Relaxed crystal structures

NbMn2 (P63/mmc), relaxed in PBEsol:
{"group": "P6_3/mmc", "cell": {"a": 4.753, "c": 7.799}, "sites": [["Nb", "4f", "1/3", "2/3", 0.0622], ["Mn", "2a", 0, 0, 0], ["Mn", "6h", 0.8287, 0.6574, 0.25]]}

Nb2Mn3Be (P63/mmc), relaxed in r2SCAN:
{"group": "P6_3/mmc", "cell": {"a": 4.883, "c": 7.911}, "sites": [["Nb", "4f", "1/3", "2/3", 0.0629], ["Be", "2a", 0, 0, 0], ["Mn", "6h", 0.8328, 0.6656, 0.25]]}

Nb4Mn6BeZn (P-3m1), relaxed in r2SCAN:
{"group": "P-3m1", "cell": {"a": 4.957, "c": 8.052}, "sites": [["Nb", "2d", "1/3", "2/3", 0.0643], ["Nb", "2d", "1/3", "2/3", 0.4363], ["Be", "1a", 0, 0, 0], ["Zn", "1b", 0, 0, 0.5], ["Mn", "6i", 0.831, 0.662, 0.2426]]}

Nb8Mn12Be3Zn (P2/m), relaxed in PBEsol:
{"group": "P2/m", "cell": {"a": 8.148, "b": 4.7, "c": 7.832, "beta": 90.02}, "sites": [["Nb", "2m", 0.337, 0, 0.0652], ["Nb", "2m", 0.3341, 0, 0.437], ["Nb", "2n", 0.8288, 0.5, 0.0638], ["Nb", "2n", 0.8325, 0.5, 0.4363], ["Zn", "1a", 0, 0, 0], ["Be", "1e", 0.5, 0.5, 0], ["Be", "1c", 0, 0, 0.5], ["Be", "1h", 0.5, 0.5, 0.5], ["Mn", "2n", 0.3338, 0.5, 0.2501], ["Mn", "2m", 0.8285, 0, 0.2563], ["Mn", "4o", 0.0856, 0.2576, 0.2569], ["Mn", "4o", 0.5835, 0.7509, 0.2499]]}

Nb2Mn3Be (R-3m), relaxed in PBEsol:
{"group": "R-3m", "cell": {"a": 4.688, "c": 11.632}, "sites": [["Nb", "6c", 0, 0, 0.3754], ["Be", "3a", 0, 0, 0], ["Mn", "9d", 0.5, 0, 0.5]]}

Nb4Mn6NiBe (P-3m1), relaxed in r2SCAN:
{"group": "P-3m1", "cell": {"a": 4.975, "c": 7.862}, "sites": [["Nb", "2d", "1/3", "2/3", 0.0576], ["Nb", "2d", "1/3", "2/3", 0.4434], ["Be", "1a", 0, 0, 0], ["Ni", "1b", 0, 0, 0.5], ["Mn", "6i", 0.8338, 0.6676, 0.2478]]}

Nb4Mn6NiBe (P-3m1), relaxed in PBEsol:
{"group": "P-3m1", "cell": {"a": 4.682, "c": 7.877}, "sites": [["Nb", "2d", "1/3", "2/3", 0.0669], ["Nb", "2d", "1/3", "2/3", 0.4362], ["Be", "1a", 0, 0, 0], ["Ni", "1b", 0, 0, 0.5], ["Mn", "6i", 0.8291, 0.6582, 0.247]]}

Nb4Mn6CoSi (P-3m1), relaxed in r2SCAN:
{"group": "P-3m1", "cell": {"a": 4.919, "c": 7.962}, "sites": [["Nb", "2d", "1/3", "2/3", 0.0629], ["Nb", "2d", "1/3", "2/3", 0.4343], ["Si", "1a", 0, 0, 0], ["Co", "1b", 0, 0, 0.5], ["Mn", "6i", 0.8295, 0.659, 0.2542]]}

Nb4Mn6CoSi (P-3m1), relaxed in PBEsol:
{"group": "P-3m1", "cell": {"a": 4.733, "c": 7.858}, "sites": [["Nb", "2d", "1/3", "2/3", 0.0709], ["Nb", "2d", "1/3", "2/3", 0.4401], ["Si", "1a", 0, 0, 0], ["Co", "1b", 0, 0, 0.5], ["Mn", "6i", 0.8275, 0.655, 0.2512]]}

Nb8Mn12Be3Zn (P2/m), relaxed in r2SCAN:
{"group": "P2/m", "cell": {"a": 8.326, "b": 5.038, "c": 7.984, "beta": 90.05}, "sites": [["Nb", "2m", 0.3388, 0, 0.0632], ["Nb", "2m", 0.3358, 0, 0.4365], ["Nb", "2n", 0.8313, 0.5, 0.0633], ["Nb", "2n", 0.8326, 0.5, 0.4362], ["Zn", "1a", 0, 0, 0], ["Be", "1e", 0.5, 0.5, 0], ["Be", "1c", 0, 0, 0.5], ["Be", "1h", 0.5, 0.5, 0.5], ["Mn", "2n", 0.3332, 0.5, 0.2503], ["Mn", "2m", 0.829, 0, 0.2576], ["Mn", "4o", 0.0842, 0.2542, 0.2571], ["Mn", "4o", 0.5815, 0.7514, 0.2502]]}

Nb8Mn12Be3Al (P2/m), relaxed in r2SCAN:
{"group": "P2/m", "cell": {"a": 8.315, "b": 5.027, "c": 8.003, "beta": 90.03}, "sites": [["Nb", "2m", 0.3378, 0, 0.0629], ["Nb", "2m", 0.3352, 0, 0.4371], ["Nb", "2n", 0.8319, 0.5, 0.0638], ["Nb", "2n", 0.8329, 0.5, 0.4356], ["Al", "1a", 0, 0, 0], ["Be", "1e", 0.5, 0.5, 0], ["Be", "1c", 0, 0, 0.5], ["Be", "1h", 0.5, 0.5, 0.5], ["Mn", "2n", 0.3326, 0.5, 0.2504], ["Mn", "2m", 0.8281, 0, 0.2592], ["Mn", "4o", 0.0849, 0.2541, 0.258], ["Mn", "4o", 0.5803, 0.7516, 0.2506]]}
